Relaxed surfaces of W2B3 (Imm2)

Miller indices refer to the conventional cell with roughly a = 3.0 Å, b = 3.1 Å, c = 10.4 Å. A slab's termination, or an adsorbate's site, needn't be the most stable one. Unless it was free, the lattice is the bulk crystal's, which may come from another functional.

A (013) slab (18 B and 12 W atoms), relaxed in r2SCAN with the first 10 atoms held:
30
Lattice="3.0342 0 0 1.5171 6.9465 0 0 0 27.3608" pbc="T T F"
B 1.517 6.527 11.97
W 1.517 1.254 12.542
B 1.517 3.661 12.461
B 3.034 2.954 13.09
W 3.034 5.283 13.079
B 3.034 1.63 14.271
W 1.517 3.304 14.842
B 1.517 5.711 14.761
W 1.517 0.386 15.379
B 3.034 5.004 15.39
B 1.517 2.53 7.745
B 1.517 5.792 7.877
B 3.034 6.437 7.87
W 3.034 4.085 8.072
W 3.035 1.126 8.503
B 1.517 4.491 9.68
B 1.518 1.597 10.18
W 3.035 6.119 10.256
B 3.034 0.868 10.751
W 3.034 3.222 10.797
B 3.034 3.672 16.569
B 3.034 0.837 17.075
W 1.518 5.34 17.161
W 1.517 2.453 17.639
B 1.517 0.111 17.688
B 3.034 5.796 18.968
W 3.034 0.525 19.329
W 1.517 4.375 19.739
B 3.035 2.769 19.838
B 1.517 2.094 20.018

A (112) slab (36 B and 24 W atoms), relaxed in r2SCAN with the first 24 atoms held:
60
Lattice="5.6189 0 0 0.0508 8.6481 0 0 0 26.6633" pbc="T T F"
B 1.002 0.993 11.312
B 1.028 5.317 11.312
B 3.948 4.235 11.361
B 3.974 8.559 11.361
B 1.466 2.054 12.674
B 1.492 6.379 12.674
W 5.051 0.969 12.999
W 2.314 4.212 13.022
W 5.076 5.293 12.999
W 2.34 8.536 13.022
B 0.183 3.127 13.307
B 0.208 7.451 13.307
B 3.104 2.045 13.356
B 3.129 6.369 13.356
B 0.647 4.188 14.669
B 0.672 8.512 14.669
W 1.47 2.021 15.017
W 4.232 3.103 14.995
W 1.495 6.346 15.017
W 4.257 7.427 14.995
B 4.957 0.936 15.303
B 4.983 5.26 15.303
B 2.284 4.179 15.352
B 2.31 8.503 15.352
B 3.111 2.037 8.646
B 3.136 6.361 8.646
B 0.295 3.24 8.662
B 0.32 7.564 8.662
B 1.935 3.214 8.873
B 1.961 7.538 8.873
B 4.74 2.07 9.014
B 4.766 6.394 9.014
W 1.124 1.047 9.132
W 3.949 4.235 9.145
W 1.149 5.371 9.132
W 3.974 8.559 9.145
B 2.315 4.211 10.695
B 2.341 8.535 10.695
W 0.293 3.152 11.048
W 0.318 7.476 11.048
W 3.132 2.072 11.059
W 3.157 6.396 11.059
B 5.416 2.013 16.662
B 5.441 6.337 16.662
W 3.369 0.916 16.977
W 0.638 4.169 16.98
W 3.395 5.24 16.977
W 0.663 8.493 16.98
B 4.143 3.097 17.318
B 4.168 7.421 17.318
B 1.431 2.022 17.358
B 1.457 6.346 17.358
B 4.637 4.127 18.83
B 4.662 8.451 18.83
W 5.414 1.967 18.86
W 2.618 2.978 18.906
W 5.44 6.291 18.86
W 2.644 7.302 18.906
B 3.432 0.938 19.318
B 3.458 5.262 19.318

A (015) slab (18 B and 12 W atoms), relaxed in r2SCAN with the first 10 atoms held:
30
Lattice="3.0342 0 0 1.5171 9.2855 0 0 0 24.129" pbc="T T F"
B 1.517 8.361 10.812
W 1.517 0.8 11.008
B 3.034 4.286 11.348
W 1.517 6.049 11.487
B 3.034 7.832 11.597
B 3.034 1.631 12.532
W 1.517 3.356 12.729
B 3.034 6.841 13.068
W 1.517 8.605 13.208
B 1.517 1.102 13.317
B 1.517 3.164 7.338
B 3.034 2.521 7.619
W 3.034 4.739 7.74
W 1.517 0.933 8.147
B 1.517 8.656 8.206
B 1.517 5.815 8.99
W 3.034 7.527 9.333
B 3.034 1.734 9.618
W 1.517 3.439 9.778
B 3.034 5.233 9.837
B 3.034 4.26 14.237
W 1.517 5.954 14.397
B 1.517 0.132 14.82
W 3.034 1.901 14.962
B 1.517 3.702 14.974
W 1.517 8.279 15.97
B 3.034 6.715 16.409
B 1.517 2.75 16.476
W 3.034 4.402 16.498
B 1.517 6.127 16.795

A (114) slab (21 B and 14 W atoms), relaxed in r2SCAN with the first 13 atoms held:
35
Lattice="4.3241 0 0 2.0961 6.7521 0 0 0 25.8068" pbc="T T F"
W 5.455 3.852 10.927
B 4.357 5.886 11.215
B 3.293 4.467 11.44
W 2.195 6.581 11.795
B 2.261 0.496 12.351
W 3.326 2.468 12.588
B 2.228 4.501 12.876
B 1.164 3.082 13.1
W 4.39 5.197 13.455
B 2.228 5.864 14.012
W 1.197 1.084 14.248
B 4.423 3.117 14.536
B 3.359 1.698 14.76
W 3.275 0.019 7.802
B 1.08 0.578 7.801
B 2.193 1.889 7.838
W 4.352 2.548 8.546
B 5.384 4.617 8.553
B 2.19 3.32 8.743
W 3.254 5.251 9.308
B 4.426 0.544 9.542
B 5.421 5.905 9.814
W 2.211 1.237 10.162
B 4.379 1.912 10.658
W 2.26 3.82 15.135
B 4.41 4.462 15.697
W 5.487 6.436 15.889
B 2.272 1.75 16.187
B 1.202 0.326 16.415
W 4.425 2.389 16.721
B 2.286 3.107 17.423
W 3.367 5.129 17.479
B 0.168 0.32 18.056
B 5.454 5.79 18.128
W 2.323 1.013 18.226
